Relaxed structures: In0.3125Ga0.6875As/In0.875Ga0.125As on In0.375Al0.625As(001)

Each layer is strained to the substrate's lattice, and an alloy is one quasirandom cell.

A superlattice of the two layers (As48Ga18In30), relaxed in r2SCAN:
96
Lattice="8.235 0 0 0 8.235 0 0 0 36.044" pbc="T T T"
In 0.033 4.129 0.735
In 0.04 8.223 0.677
In 4.08 8.229 0.735
Ga 4.079 4.135 0.766
As 6.088 4.205 2.168
As 6.193 8.15 2.227
As 2.139 4.113 2.297
As 2.044 0.009 2.357
Ga 6.164 6.166 3.63
Ga 2.07 2.071 3.715
In 6.166 2.074 3.672
Ga 2.067 6.168 3.688
As 4.142 6.179 5.046
As 8.208 6.162 5.031
As 0.082 2.068 5.153
As 4.036 2.058 5.17
Ga 4.122 4.154 6.465
Ga 8.23 4.151 6.464
Ga 4.121 8.198 6.467
Ga 8.23 8.197 6.467
As 2.057 4.221 7.794
As 2.07 8.133 7.811
As 6.162 0.001 7.871
As 6.178 4.118 7.853
Ga 2.07 6.166 9.246
Ga 6.167 6.166 9.247
In 2.074 2.07 9.267
Ga 6.163 2.072 9.263
As 4.107 6.094 10.637
As 0.012 6.19 10.578
As 8.135 2.037 10.698
As 4.217 2.152 10.76
In 0.004 4.155 12.189
Ga 4.125 4.166 12.169
In 4.123 8.2 12.188
In 0.004 8.188 12.253
As 6.077 4.235 13.637
As 2.166 4.122 13.673
As 2.097 0.002 13.823
As 6.149 8.116 13.79
Ga 2.114 2.108 15.128
In 6.137 2.104 15.14
Ga 2.105 6.132 15.127
Ga 6.129 6.124 15.178
As 0.014 6.135 16.447
As 0.112 2.088 16.513
As 4.1 6.076 16.598
As 4.02 2.156 16.663
In 0.036 8.213 18.032
In 0.031 4.13 18.104
Ga 4.082 4.128 18.109
In 4.086 8.218 18.107
As 6.08 4.112 19.537
As 6.2 0.004 19.606
As 2.153 4.125 19.619
As 2.038 8.233 19.689
In 2.071 2.078 21.247
In 6.165 2.076 21.174
In 2.071 6.161 21.233
In 6.164 6.158 21.157
As 4.151 2.057 22.816
As 8.203 2.067 22.797
As 4.142 6.178 22.782
As 8.212 6.165 22.763
In 4.151 4.136 24.378
In 8.201 4.135 24.374
In 4.148 8.216 24.38
In 8.2 8.214 24.376
As 2.065 0.001 25.92
As 2.057 4.117 25.902
As 6.179 4.214 26.013
As 6.164 8.134 26.03
In 2.079 2.07 27.491
In 6.163 2.066 27.49
In 2.075 6.165 27.49
Ga 6.164 6.162 27.497
As 8.138 6.191 28.942
As 0.001 2.037 29.035
As 4.215 6.089 29.007
As 4.124 2.148 29.098
Ga 4.147 4.138 30.514
In 8.21 4.138 30.539
In 4.144 8.214 30.541
In 8.204 8.208 30.6
As 2.168 4.136 31.958
As 6.069 4.121 32.03
As 2.084 8.23 32.116
As 6.144 8.234 32.189
In 2.11 2.117 33.626
In 2.108 6.129 33.626
In 6.121 2.113 33.696
In 6.117 6.125 33.699
As 0.02 2.087 35.178
As 0.026 6.148 35.16
As 4.091 2.175 35.338
As 4.076 6.071 35.321
